Relaxed point defects in CoAsS (P213)

Each is one defect in a periodic cell, named by the atoms that it adds and removes. Nearby atoms may have rearranged, and its site needn't be the most stable one. Unless it was free, the lattice is the bulk crystal's, which may come from another functional.

One interstitial Co atom (As16Co17S16, charge -1), loosely relaxed in r2SCAN:
49
Lattice="5.5606 -5.5606 -5.5606 5.5606 5.5606 -5.5606 5.5606 -5.5606 5.5606" pbc="T T T"
Co 10.984 -0.171 -10.92
S 11.777 -0.69 -8.942
Co 11.111 -2.746 -8.349
Co 8.295 -0.047 -8.26
S 9.053 -2.119 -7.689
As 6.388 -1.726 -6.374
S 13.237 -4.902 -6.185
Co 6.259 -3.76 -6.205
As 11.809 -2.102 -6.204
S 7.724 0.733 -6.169
As 6.226 3.456 -6.2
Co 13.93 -2.837 -5.567
Co 8.481 -2.746 -5.594
Co 11.169 -5.526 -5.499
Co 5.588 0.12 -5.496
S 10.495 -3.429 -4.882
S 4.903 2.12 -4.874
As 9.038 -6.251 -4.838
S 4.785 -3.602 -4.76
As 9.045 -0.639 -4.845
As 7.661 -3.457 -3.498
S 11.779 -6.181 -3.433
As 13.228 -3.457 -3.419
S 6.235 -0.677 -3.429
As 7.698 2.113 -3.421
Co 11.127 -8.248 -2.863
Co 5.519 -2.76 -2.789
Co 11.101 -2.726 -2.795
Co 2.82 -0.076 -2.754
Co 8.312 -5.597 -2.73
Co 8.319 -0.034 -2.711
S 9.02 -7.676 -2.104
As 4.906 -4.906 -2.059
As 10.445 -4.837 -2.102
S 3.453 -2.135 -2.106
S 8.988 -2.131 -2.111
As 4.942 0.661 -2.098
As 10.466 0.645 -2.023
As 6.232 -2.115 -0.655
S 2.331 0.644 -0.746
S 7.698 -4.915 -0.644
Co 2.83 -2.806 -0.012
Co 8.354 -2.845 -0.026
Co 5.612 -5.52 0.075
As 9.034 -6.26 0.666
S 4.929 -3.445 0.681
As 8.918 -0.747 0.73
As 7.702 -3.468 2.11
S 6.252 -6.214 2.167

One interstitial Co atom (As16Co17S16, charge +2, atomic moments summing to 2.9 μB), loosely relaxed in r2SCAN:
49
Lattice="5.5606 -5.5606 -5.5606 5.5606 5.5606 -5.5606 5.5606 -5.5606 5.5606" pbc="T T T"
S 11.768 -0.654 -9.019
S 8.97 -2.076 -7.731
As 11.832 -2.046 -6.311
S 7.661 0.647 -6.243
As 6.231 3.468 -6.225
Co 8.28 -2.682 -5.717
Co 8.349 2.643 -5.623
Co 5.584 -5.499 -5.542
Co 11.194 -5.538 -5.497
Co 5.577 0.054 -5.516
S 10.699 -3.378 -4.864
As 9.003 -0.634 -4.906
Co 8.997 -4.566 -4.727
As 13.267 -3.437 -3.456
As 7.641 2.065 -3.452
S 11.812 -6.207 -3.417
As 7.604 -3.35 -3.39
S 6.194 -0.636 -3.436
Co 13.866 -5.591 -2.758
Co 5.494 -2.714 -2.818
Co 11.125 -2.712 -2.81
Co 5.511 2.828 -2.831
Co 8.323 -5.641 -2.71
Co 8.299 -0.047 -2.749
S 8.988 -7.716 -2.121
As 4.892 -4.885 -2.125
As 10.483 -4.871 -2.084
S 3.43 -2.105 -2.12
S 9.021 -2.1 -2.125
As 4.882 0.684 -2.096
As 10.439 0.674 -2.134
S 2.016 0.762 -0.765
As 11.705 -7.625 -0.704
S 7.693 -4.895 -0.655
As 6.236 -2.12 -0.68
S 7.69 0.654 -0.671
Co 8.38 -8.37 -0.054
Co 8.381 -2.81 -0.057
Co 5.605 -5.522 0.021
S 10.448 -8.995 0.645
S 4.935 -3.502 0.627
S 10.456 -3.428 0.65
As 9.006 -6.226 0.674
As 9.009 -0.668 0.658
As 3.597 -1.095 0.795
S 6.226 -6.204 2.118
As 7.672 -3.434 2.076
Co 5.503 -2.727 2.709
Co 8.299 -5.578 2.817

One interstitial Co atom (As16Co17S16, charge +4, atomic moments summing to 2.9 μB), loosely relaxed in r2SCAN:
49
Lattice="5.5606 -5.5606 -5.5606 5.5606 5.5606 -5.5606 5.5606 -5.5606 5.5606" pbc="T T T"
Co 11.111 0.009 -11.093
S 11.772 -0.694 -8.991
S 9.023 -2.064 -7.787
As 10.45 0.638 -7.667
As 11.794 -2.1 -6.256
S 7.684 0.676 -6.237
As 6.236 3.39 -6.225
Co 8.718 -2.606 -5.677
Co 13.934 -2.831 -5.606
Co 8.394 2.725 -5.601
Co 11.138 -5.514 -5.532
Co 5.599 0.058 -5.536
Co 6.794 -3.585 -5.084
S 10.564 -3.453 -4.858
As 9.064 -0.49 -4.851
S 11.771 -6.204 -3.474
S 11.779 -0.668 -3.45
As 7.664 2.107 -3.466
As 13.229 -3.446 -3.436
S 6.212 -0.663 -3.448
As 7.727 -3.506 -3.09
Co 5.533 -2.784 -2.852
Co 13.85 -5.593 -2.762
Co 11.102 -2.735 -2.81
Co 5.527 2.807 -2.846
Co 8.323 -5.638 -2.692
Co 2.74 -0.058 -2.734
Co 8.287 -0.035 -2.75
S 8.988 -7.702 -2.133
As 10.468 -4.881 -2.114
S 3.457 -2.139 -2.118
S 9.061 -2.058 -2.085
As 4.888 0.665 -2.116
As 10.441 0.675 -2.145
As 11.681 -7.5 -0.851
As 6.236 -2.103 -0.674
S 2.031 0.406 -0.719
S 7.656 0.659 -0.678
S 7.694 -4.923 -0.606
Co 5.622 -5.51 0.038
Co 8.38 -2.829 -0.03
S 4.917 -3.435 0.63
S 10.261 -9.121 0.728
As 9.026 -6.248 0.688
S 10.45 -3.454 0.663
As 3.473 -0.72 0.71
As 8.949 -0.687 0.663
As 7.669 -3.462 2.115
Co 5.523 -2.727 2.697

One interstitial As atom (As17Co16S16, charge +1), loosely relaxed in r2SCAN:
49
Lattice="5.5606 -5.5606 -5.5606 5.5606 5.5606 -5.5606 5.5606 -5.5606 5.5606" pbc="T T T"
S 11.768 -0.67 -8.981
S 9 -2.111 -7.688
As 10.437 0.68 -7.678
As 11.781 -2.132 -6.27
S 7.647 0.728 -6.27
S 13.201 -4.911 -6.175
As 6.229 -2.099 -6.225
Co 8.347 -2.851 -5.613
Co 13.94 -2.84 -5.618
Co 8.36 2.744 -5.609
Co 5.584 -5.53 -5.451
Co 11.156 -5.531 -5.491
Co 5.638 0.051 -5.535
As 8.87 -0.709 -4.993
As 14.546 -6.251 -4.862
S 10.447 -3.481 -4.904
S 4.901 -3.431 -4.851
S 4.906 2.123 -4.904
As 7.617 -3.504 -3.479
As 13.204 -3.456 -3.454
As 7.647 2.117 -3.465
S 11.782 -6.228 -3.436
S 6.195 -0.656 -3.433
As 10.487 -0.729 -3.273
Co 11.098 -8.261 -2.811
Co 8.284 -5.621 -2.757
Co 10.961 -2.874 -2.79
Co 5.502 -2.735 -2.803
Co 5.526 2.826 -2.827
Co 13.844 -5.589 -2.73
Co 2.883 0.044 -2.712
Co 8.185 -0.03 -2.71
S 8.966 -7.652 -2.151
As 10.434 -4.959 -2.1
S 3.446 -2.112 -2.122
As 4.951 0.711 -2.072
S 8.837 -2.241 -2.029
S 7.725 -4.907 -0.692
As 11.76 -2.103 -0.687
S 2.113 0.652 -0.674
As 6.195 -2.113 -0.648
Co 5.624 -5.503 0.007
Co 8.334 -2.854 -0.005
As 9.141 -6.249 0.605
S 4.895 -3.449 0.669
As 3.434 -0.679 0.66
S 6.942 -6.302 1.681
As 7.676 -3.438 2.139
As 4.732 -4.589 3.754

One interstitial As atom (As17Co16S16, charge +3), loosely relaxed in r2SCAN:
49
Lattice="5.5606 -5.5606 -5.5606 5.5606 5.5606 -5.5606 5.5606 -5.5606 5.5606" pbc="T T T"
S 11.703 -0.845 -8.912
Co 8.312 -0.052 -8.28
S 8.986 -2.133 -7.683
As 10.456 0.66 -7.647
S 13.262 -4.901 -6.196
As 11.796 -2.131 -6.201
S 7.667 0.663 -6.231
As 6.271 3.442 -6.193
Co 13.929 -2.851 -5.611
Co 8.394 -2.767 -5.616
Co 8.399 2.711 -5.601
Co 5.595 -5.53 -5.483
Co 11.175 -5.535 -5.497
Co 5.572 0.044 -5.544
As 9.103 -0.539 -4.961
S 10.478 -3.442 -4.854
S 4.909 2.094 -4.885
As 14.567 -6.239 -4.849
As 7.253 -4.357 -3.949
As 13.246 -3.485 -3.451
As 7.747 -2.13 -3.474
S 6.025 -0.545 -3.479
S 11.8 -6.241 -3.428
As 7.682 2.093 -3.446
Co 11.128 -2.757 -2.8
Co 5.511 -2.694 -2.823
Co 2.772 -0.087 -2.763
Co 5.487 2.761 -2.772
Co 8.361 -5.775 -2.705
Co 8.346 -0.005 -2.715
S 9.031 -7.768 -2.094
As 10.452 -4.919 -2.127
S 3.44 -2.153 -2.126
As 4.837 0.709 -2
S 9.252 -2.061 -1.898
S 2.175 0.631 -0.755
As 11.762 -7.661 -0.715
S 7.708 -4.897 -0.697
As 6.255 -2.098 -0.651
Co 5.654 -5.51 0.031
Co 8.407 -2.833 -0.02
S 10.407 -8.982 0.636
As 8.985 -6.252 0.634
S 4.942 -3.446 0.652
As 3.517 -0.761 0.667
S 6.263 -6.244 2.132
As 7.683 -3.487 2.1
Co 5.545 -2.773 2.728
As 4.955 -4.894 3.464

One interstitial As atom (As17Co16S16, charge +5), loosely relaxed in r2SCAN:
49
Lattice="5.5606 -5.5606 -5.5606 5.5606 5.5606 -5.5606 5.5606 -5.5606 5.5606" pbc="T T T"
S 11.739 -0.633 -8.966
Co 11.026 -2.713 -8.382
Co 8.267 -0.005 -8.249
S 8.994 -2.054 -7.908
Co 9.264 -3.705 -6.489
S 13.227 -4.853 -6.202
As 11.795 -2.011 -6.225
S 7.629 0.721 -6.203
Co 8.345 2.768 -5.57
Co 5.561 -5.461 -5.49
Co 11.15 -5.452 -5.511
Co 5.53 0.103 -5.502
As 8.012 -2.431 -5.242
As 14.528 -6.195 -4.885
As 8.989 -6.243 -4.812
S 10.69 -3.436 -4.845
As 9.051 -0.356 -4.793
S 6.246 -0.693 -3.478
S 11.741 -6.175 -3.417
As 13.224 -3.405 -3.424
As 7.635 2.153 -3.42
As 7.579 -3.483 -3.145
Co 11.036 -8.268 -2.829
Co 5.47 -2.716 -2.777
Co 11.038 -2.695 -2.796
Co 8.279 -5.587 -2.688
Co 2.731 -0.02 -2.687
Co 8.283 0.025 -2.691
As 4.991 0.588 -2.21
S 8.941 -7.641 -2.098
As 4.852 -4.853 -2.076
As 10.416 -4.841 -2.083
S 3.42 -2.101 -2.085
S 8.973 -2.055 -2.065
As 11.469 -7.557 -0.717
S 2.054 0.457 -0.67
S 7.651 -4.86 -0.605
As 6.191 -2.057 -0.64
As 11.752 -2.095 -0.64
Co 8.348 -8.343 -0.018
Co 8.34 -2.785 -0.026
Co 5.593 -5.458 0.065
S 10.397 -8.972 0.708
As 8.965 -6.192 0.707
S 4.882 -3.377 0.677
S 10.42 -3.414 0.663
As 7.589 -3.433 2.08
S 6.194 -6.179 2.16
As 4.865 -4.844 3.487

One interstitial As atom (As17Co16S16, charge -1), loosely relaxed in r2SCAN:
49
Lattice="5.5606 -5.5606 -5.5606 5.5606 5.5606 -5.5606 5.5606 -5.5606 5.5606" pbc="T T T"
S 11.755 -0.668 -8.997
Co 11.087 -2.736 -8.374
S 9.007 -2.076 -7.653
As 10.407 0.7 -7.728
As 11.778 -2.1 -6.261
S 7.636 0.706 -6.268
S 7.673 -4.888 -6.222
S 13.19 -4.914 -6.17
As 6.232 -2.113 -6.218
Co 8.361 -2.831 -5.587
Co 13.914 -2.838 -5.613
Co 8.344 2.739 -5.622
Co 5.568 -5.534 -5.457
Co 11.154 -5.534 -5.479
Co 5.628 0.019 -5.532
As 14.533 -6.247 -4.856
S 10.445 -3.489 -4.889
S 4.887 -3.438 -4.866
As 8.982 -0.676 -4.926
S 4.897 2.101 -4.88
As 7.617 -3.499 -3.481
As 7.645 2.106 -3.466
S 11.772 -6.265 -3.426
As 13.157 -3.42 -3.443
S 6.214 -0.651 -3.428
As 10.639 -0.931 -3.213
Co 11.09 -8.304 -2.813
Co 8.299 -5.642 -2.771
Co 5.494 -2.73 -2.823
Co 13.825 -5.57 -2.741
Co 10.939 -2.977 -2.7
Co 8.197 -0.008 -2.705
Co 2.921 0.079 -2.668
S 8.96 -7.673 -2.147
As 10.421 -5.033 -2.072
S 3.418 -2.099 -2.13
As 4.971 0.711 -2.054
S 8.851 -2.252 -2.014
S 7.751 -4.881 -0.768
As 6.19 -2.106 -0.657
As 11.748 -2.134 -0.666
Co 5.601 -5.414 -0.12
Co 8.338 -2.849 -0.002
As 9.126 -6.283 0.614
S 4.867 -3.442 0.635
As 3.425 -0.687 0.655
S 6.941 -5.936 1.568
As 7.685 -3.437 2.153
As 4.721 -4.682 3.696

One interstitial As atom (As17Co16S16, charge +2, atomic moments summing to 1 μB), loosely relaxed in r2SCAN:
49
Lattice="5.5606 -5.5606 -5.5606 5.5606 5.5606 -5.5606 5.5606 -5.5606 5.5606" pbc="T T T"
S 11.776 -0.669 -8.976
Co 8.293 -0.049 -8.281
S 8.995 -2.142 -7.707
As 11.784 -2.144 -6.29
S 7.639 0.723 -6.254
S 13.194 -4.91 -6.17
As 6.226 -2.086 -6.227
Co 8.346 -2.868 -5.628
Co 13.946 -2.839 -5.619
Co 8.366 2.737 -5.603
Co 11.147 -5.533 -5.494
Co 5.625 0.068 -5.541
Co 5.594 -5.526 -5.441
As 8.907 -0.742 -5.095
As 14.55 -6.252 -4.86
S 10.46 -3.472 -4.923
S 4.915 -3.419 -4.841
As 7.637 -3.495 -3.481
As 13.269 -3.502 -3.458
As 7.647 2.125 -3.46
S 11.782 -6.214 -3.438
S 6.192 -0.658 -3.446
As 10.378 -0.618 -3.278
Co 11.089 -8.242 -2.807
Co 11.056 -2.769 -2.827
Co 5.519 -2.73 -2.799
Co 5.516 2.819 -2.839
Co 8.292 -5.602 -2.75
Co 2.829 -0.016 -2.709
Co 8.179 -0.026 -2.701
S 8.965 -7.631 -2.149
As 4.89 -4.884 -2.116
As 10.446 -4.901 -2.118
S 3.464 -2.13 -2.109
As 4.928 0.695 -2.088
S 8.861 -2.217 -2.033
S 7.711 -4.906 -0.672
As 11.776 -2.086 -0.668
S 2.11 0.642 -0.666
As 6.208 -2.113 -0.645
Co 5.611 -5.534 0.006
Co 8.348 -2.851 -0.005
As 9.108 -6.238 0.61
S 10.466 -3.433 0.65
S 4.897 -3.45 0.672
As 3.434 -0.682 0.667
S 6.873 -6.492 1.762
As 7.655 -3.466 2.131
As 4.721 -4.535 3.811

One interstitial As atom (As17Co16S16, charge +4, atomic moments summing to 1 μB), loosely relaxed in r2SCAN:
49
Lattice="5.5606 -5.5606 -5.5606 5.5606 5.5606 -5.5606 5.5606 -5.5606 5.5606" pbc="T T T"
S 11.745 -0.631 -8.965
Co 11.033 -2.711 -8.383
S 8.985 -2.016 -7.91
Co 9.212 -3.681 -6.49
S 13.232 -4.852 -6.204
As 11.775 -2.034 -6.216
S 7.632 0.718 -6.212
Co 8.346 2.766 -5.564
Co 5.563 -5.468 -5.488
Co 11.175 -5.495 -5.512
Co 5.525 0.103 -5.503
As 7.997 -2.417 -5.231
As 14.529 -6.193 -4.891
As 9.01 -6.241 -4.82
S 10.665 -3.454 -4.836
As 9.049 -0.356 -4.795
S 6.235 -0.678 -3.473
S 11.754 -6.173 -3.416
As 13.218 -3.395 -3.426
As 7.631 2.153 -3.42
As 7.581 -3.486 -3.154
Co 11.043 -8.269 -2.824
Co 5.476 -2.716 -2.773
Co 11.057 -2.69 -2.781
Co 8.285 -5.592 -2.688
Co 13.826 -5.538 -2.726
Co 2.728 -0.027 -2.694
Co 8.283 0.031 -2.695
As 4.987 0.596 -2.176
S 8.943 -7.645 -2.098
As 4.853 -4.851 -2.081
As 10.423 -4.836 -2.087
S 3.423 -2.1 -2.087
S 8.975 -2.064 -2.075
As 11.467 -7.554 -0.714
S 2.048 0.446 -0.672
S 7.652 -4.867 -0.607
As 6.201 -2.069 -0.641
As 11.753 -2.097 -0.634
Co 8.345 -8.338 -0.018
Co 8.341 -2.791 -0.029
Co 5.59 -5.467 0.061
S 10.398 -8.973 0.706
As 8.962 -6.192 0.71
S 4.888 -3.383 0.679
S 10.419 -3.414 0.665
As 7.609 -3.423 2.089
S 6.192 -6.18 2.16
As 4.868 -4.845 3.488

One interstitial S atom (As16Co16S17, charge +2), loosely relaxed in r2SCAN:
49
Lattice="5.5606 -5.5606 -5.5606 5.5606 5.5606 -5.5606 5.5606 -5.5606 5.5606" pbc="T T T"
S 11.781 -0.696 -8.98
Co 8.293 -0.026 -8.232
S 9.001 -2.145 -7.685
As 11.814 -2.1 -6.262
S 7.612 0.729 -6.233
S 13.251 -4.859 -6.143
Co 8.356 -2.866 -5.68
Co 8.37 2.728 -5.591
Co 11.192 -5.554 -5.535
Co 5.621 -5.505 -5.484
Co 5.588 0.048 -5.522
As 9.004 -0.622 -5.057
S 10.554 -3.532 -5.021
S 4.904 2.105 -4.881
As 14.594 -6.15 -4.699
As 7.488 -3.663 -3.595
S 11.772 -6.232 -3.417
As 13.292 -3.462 -3.446
S 6.223 -0.681 -3.442
As 7.682 2.102 -3.45
S 9.102 -2.186 -3.221
Co 11.174 -2.771 -2.931
Co 11.079 -8.301 -2.806
Co 5.52 -2.761 -2.812
Co 5.536 2.798 -2.826
Co 8.316 -5.636 -2.732
Co 2.764 -0.072 -2.721
Co 8.308 -0.071 -2.711
S 9.006 -7.69 -2.117
As 4.9 -4.895 -2.086
As 10.455 -4.877 -2.117
S 3.444 -2.124 -2.102
As 4.917 0.649 -2.118
S 9.044 -1.658 -1.327
As 11.776 -7.66 -0.684
As 6.199 -2.141 -0.658
As 11.788 -2.104 -0.68
S 2.142 0.619 -0.676
S 7.681 -4.896 -0.643
Co 8.38 -8.371 -0.044
Co 5.601 -5.521 0.041
Co 8.284 -2.873 0.104
S 10.457 -8.985 0.65
As 9.009 -6.232 0.677
S 4.888 -3.456 0.667
As 3.465 -0.703 0.674
S 6.255 -6.219 2.118
As 7.64 -3.499 2.188
As 4.936 -4.857 3.465

One interstitial S atom (As16Co16S17, charge +4), loosely relaxed in r2SCAN:
49
Lattice="5.5606 -5.5606 -5.5606 5.5606 5.5606 -5.5606 5.5606 -5.5606 5.5606" pbc="T T T"
Co 11.19 -2.7 -8.373
S 9.051 -2.082 -7.727
S 7.69 0.687 -6.3
As 11.781 -2.124 -6.233
Co 5.639 -5.483 -5.591
Co 11.142 -5.487 -5.551
Co 8.369 -2.8 -5.65
Co 13.941 -2.836 -5.632
Co 5.612 0.098 -5.569
As 8.993 -0.652 -4.98
As 14.647 -5.909 -4.918
S 10.446 -3.446 -4.938
S 5.244 2.113 -4.773
S 6.246 -6.205 -3.483
S 11.776 -6.184 -3.481
As 7.641 -3.472 -3.524
As 13.211 -3.437 -3.496
S 6.224 -0.632 -3.496
As 7.757 2.153 -3.498
Co 5.522 -2.73 -2.91
Co 11.068 -2.697 -2.863
Co 8.305 -5.596 -2.8
Co 13.856 -5.582 -2.798
Co 8.314 0.01 -2.822
S 9.024 -1.977 -2.417
S 9.055 -7.659 -2.176
As 4.889 -4.885 -2.165
S 3.428 -2.101 -2.202
As 10.433 -4.835 -2.141
As 4.932 0.713 -2.136
S 7.53 -5.162 -0.774
As 5.919 -1.993 -0.824
As 11.806 -7.618 -0.725
As 11.814 -2.057 -0.735
S 2.146 0.681 -0.702
S 7.662 0.72 -0.742
S 8.286 -2.28 -0.381
Co 2.846 -2.789 -0.111
Co 5.555 -5.551 -0.01
Co 8.846 -4.013 0.467
S 10.501 -8.974 0.59
As 9.023 -6.323 0.616
S 4.951 -3.446 0.605
As 3.447 -0.658 0.632
S 6.22 -6.2 2.061
As 7.654 -3.483 2.297
Co 5.559 -2.694 2.687
Co 8.342 -5.574 2.771
As 4.919 -4.842 3.379

One interstitial S atom (As16Co16S17, charge +1, atomic moments summing to 1 μB), loosely relaxed in r2SCAN:
49
Lattice="5.5606 -5.5606 -5.5606 5.5606 5.5606 -5.5606 5.5606 -5.5606 5.5606" pbc="T T T"
S 11.779 -0.689 -8.983
Co 8.314 -0.031 -8.244
S 8.998 -2.139 -7.68
As 11.814 -2.091 -6.261
S 7.639 0.709 -6.231
S 13.232 -4.811 -6.133
Co 8.351 -2.867 -5.682
Co 8.359 2.729 -5.596
Co 11.184 -5.552 -5.535
Co 5.618 -5.511 -5.491
Co 5.598 0.048 -5.525
S 10.559 -3.533 -5.027
As 8.985 -0.649 -4.959
S 4.91 -3.426 -4.909
As 14.609 -6.167 -4.725
As 7.52 -3.662 -3.601
S 6.23 -0.662 -3.45
As 7.659 2.142 -3.461
S 11.786 -6.245 -3.426
As 13.333 -3.471 -3.446
S 9.224 -2.312 -3.146
Co 11.223 -2.823 -2.948
Co 11.082 -8.309 -2.805
Co 5.542 -2.759 -2.811
Co 5.53 2.814 -2.83
Co 8.317 -5.644 -2.743
Co 2.765 -0.069 -2.722
Co 8.25 0.048 -2.709
S 9.007 -7.686 -2.115
As 4.903 -4.897 -2.079
As 10.474 -4.903 -2.119
S 3.464 -2.122 -2.101
As 4.912 0.656 -2.126
S 8.838 -1.595 -1.382
As 11.783 -7.661 -0.685
As 6.198 -2.141 -0.653
As 11.771 -2.115 -0.707
S 2.139 0.616 -0.683
S 7.68 -4.895 -0.643
Co 8.392 -8.355 -0.034
Co 5.594 -5.529 0.054
Co 8.266 -2.883 0.115
As 9.015 -6.223 0.675
S 4.876 -3.464 0.671
S 10.458 -3.447 0.658
As 3.461 -0.706 0.664
S 6.255 -6.225 2.125
As 7.644 -3.502 2.191
As 4.917 -4.863 3.472

Co in place of one As atom (As15Co17S16, charge +2, atomic moments summing to 2.1 μB), loosely relaxed in r2SCAN:
48
Lattice="5.5606 -5.5606 -5.5606 5.5606 5.5606 -5.5606 5.5606 -5.5606 5.5606" pbc="T T T"
S 8.98 -2.126 -7.713
As 10.437 0.652 -7.677
S 7.663 -4.92 -6.199
As 11.77 -2.119 -6.244
S 7.665 0.646 -6.229
Co 8.361 -2.818 -5.619
Co 13.929 -2.823 -5.625
Co 8.359 2.721 -5.612
Co 5.581 -5.536 -5.535
Co 11.138 -5.535 -5.533
Co 5.577 0.021 -5.535
S 10.46 -3.466 -4.916
As 9.005 -0.667 -4.919
S 6.216 -6.199 -3.453
S 11.769 -6.231 -3.457
As 13.239 -3.465 -3.474
S 6.211 -0.667 -3.466
S 11.763 -0.672 -3.45
As 7.644 2.098 -3.477
Co 7.726 -3.359 -3.399
Co 13.846 -5.61 -2.754
Co 5.524 -2.754 -2.822
Co 11.055 -2.763 -2.841
Co 8.279 -0.063 -2.775
Co 5.507 2.804 -2.826
Co 8.304 -5.612 -2.737
S 9.005 -7.714 -2.136
As 10.461 -4.913 -2.108
S 8.984 -2.15 -2.137
S 3.415 -2.147 -2.122
As 10.436 0.644 -2.125
As 4.882 0.652 -2.118
As 11.765 -7.675 -0.695
S 7.658 -4.914 -0.657
As 6.199 -2.111 -0.67
As 11.768 -2.12 -0.675
S 7.671 0.645 -0.678
Co 8.355 -2.84 -0.071
Co 5.58 -5.535 0.025
S 10.484 -9.026 0.635
S 4.887 -3.457 0.643
S 10.449 -3.459 0.638
As 8.998 -6.24 0.658
As 3.43 -0.691 0.66
As 8.997 -0.68 0.653
As 7.659 -3.472 2.113
Co 5.509 -2.745 2.72
Co 8.299 -5.618 2.814

Co in place of one As atom (As15Co17S16, charge +4), relaxed in r2SCAN:
48
Lattice="5.5606 -5.5606 -5.5606 5.5606 5.5606 -5.5606 5.5606 -5.5606 5.5606" pbc="T T T"
S 8.981 -2.126 -7.718
As 10.431 0.649 -7.684
S 7.646 -4.91 -6.18
As 11.788 -2.143 -6.245
S 7.656 0.636 -6.244
Co 8.367 -2.819 -5.624
Co 13.938 -2.839 -5.621
Co 8.366 2.714 -5.602
Co 5.592 -5.536 -5.544
Co 11.14 -5.525 -5.516
Co 5.586 0.03 -5.518
S 4.926 -3.475 -4.926
S 10.439 -3.44 -4.903
As 9.021 -0.654 -4.934
S 6.223 -6.18 -3.47
As 13.251 -3.467 -3.476
S 11.792 -0.674 -3.463
S 6.19 -0.649 -3.472
As 7.637 2.123 -3.476
S 11.76 -6.231 -3.449
Co 7.727 -3.314 -3.407
Co 13.831 -5.623 -2.76
Co 5.537 -2.748 -2.81
Co 11.048 -2.73 -2.828
Co 8.256 -0.133 -2.805
Co 5.493 2.822 -2.824
Co 8.277 -5.525 -2.727
Co 2.735 -0.06 -2.733
S 9.003 -2.244 -2.153
S 8.998 -7.711 -2.134
As 10.447 -4.931 -2.091
S 3.431 -2.148 -2.124
As 10.424 0.632 -2.142
As 4.87 0.669 -2.099
As 11.78 -7.697 -0.692
As 6.211 -2.114 -0.668
As 11.792 -2.13 -0.676
S 7.653 0.626 -0.684
S 7.634 -4.936 -0.63
Co 8.369 -2.861 -0.11
Co 5.607 -5.529 0.025
S 4.881 -3.448 0.644
S 10.438 -3.444 0.646
As 9.008 -6.249 0.672
As 3.444 -0.68 0.651
As 9.002 -0.66 0.658
As 7.658 -3.47 2.105
Co 5.494 -2.752 2.717

Co in place of one As atom (As15Co17S16, charge -2, atomic moments summing to 4 μB), loosely relaxed in r2SCAN:
48
Lattice="5.5606 -5.5606 -5.5606 5.5606 5.5606 -5.5606 5.5606 -5.5606 5.5606" pbc="T T T"
S 9.014 -2.119 -7.752
S 7.672 -4.897 -6.209
As 6.231 -2.122 -6.228
As 11.773 -2.127 -6.247
S 7.679 0.646 -6.223
Co 8.384 -2.839 -5.665
Co 13.923 -2.847 -5.6
Co 8.343 2.733 -5.599
Co 5.583 -5.533 -5.532
Co 11.139 -5.544 -5.539
Co 5.578 0.022 -5.537
As 8.991 -6.232 -4.877
S 4.913 -3.459 -4.899
S 10.437 -3.462 -4.925
As 8.988 -0.71 -4.899
As 13.225 -3.461 -3.453
Co 7.65 -3.353 -3.482
As 7.674 2.088 -3.454
S 6.24 -6.201 -3.445
S 11.764 -6.23 -3.441
S 6.212 -0.705 -3.447
S 11.761 -0.668 -3.449
Co 13.871 -5.604 -2.769
Co 11.084 -2.761 -2.836
Co 5.455 -2.745 -2.812
Co 8.299 -0.045 -2.753
Co 5.537 2.807 -2.848
Co 8.31 -5.637 -2.732
S 8.967 -2.153 -2.153
S 9 -7.729 -2.112
As 4.897 -4.887 -2.119
As 10.427 -4.896 -2.125
S 3.37 -2.103 -2.115
As 4.887 0.656 -2.129
As 10.438 0.651 -2.117
S 7.677 -4.911 -0.692
As 6.208 -2.13 -0.698
As 11.768 -2.116 -0.685
S 7.677 0.64 -0.666
Co 5.573 -5.54 0.027
Co 8.354 -2.839 -0.045
S 4.892 -3.451 0.648
S 10.459 -3.454 0.634
As 8.984 -6.247 0.656
As 8.999 -0.693 0.654
As 7.67 -3.455 2.095
Co 5.521 -2.767 2.741
Co 8.279 -5.596 2.808

Co in place of one As atom (As15Co17S16, charge +3, atomic moments summing to 2.9 μB), loosely relaxed in r2SCAN:
48
Lattice="5.5606 -5.5606 -5.5606 5.5606 5.5606 -5.5606 5.5606 -5.5606 5.5606" pbc="T T T"
S 8.981 -2.126 -7.714
As 10.437 0.652 -7.679
As 11.767 -2.117 -6.246
S 7.665 0.639 -6.232
As 6.23 3.419 -6.231
Co 8.354 -2.822 -5.61
Co 13.927 -2.827 -5.627
Co 8.37 2.714 -5.614
Co 5.582 -5.536 -5.534
Co 11.141 -5.528 -5.526
Co 5.584 0.023 -5.53
S 10.445 -3.463 -4.923
As 9.012 -0.66 -4.924
S 6.215 -6.201 -3.458
S 11.769 -6.231 -3.455
As 13.237 -3.464 -3.476
S 6.205 -0.663 -3.467
S 11.77 -0.67 -3.46
As 7.642 2.103 -3.477
Co 7.728 -3.328 -3.391
Co 13.841 -5.612 -2.758
Co 5.521 -2.748 -2.826
Co 11.033 -2.75 -2.832
Co 8.273 -0.079 -2.775
Co 5.507 2.804 -2.825
Co 8.3 -5.619 -2.742
S 9.007 -7.714 -2.139
As 10.46 -4.924 -2.1
S 3.414 -2.146 -2.121
S 8.999 -2.141 -2.118
As 10.444 0.648 -2.128
As 4.878 0.655 -2.115
As 11.763 -7.678 -0.697
S 7.652 -4.931 -0.662
As 6.209 -2.114 -0.667
S 7.661 0.642 -0.681
S 2.094 0.635 -0.64
Co 8.368 -2.846 -0.089
Co 5.585 -5.533 0.025
S 10.468 -9.022 0.631
S 4.892 -3.455 0.642
S 10.451 -3.462 0.64
As 9.003 -6.237 0.659
As 3.435 -0.691 0.664
As 9.001 -0.669 0.661
As 7.66 -3.47 2.112
Co 5.507 -2.745 2.717
Co 8.296 -5.619 2.816
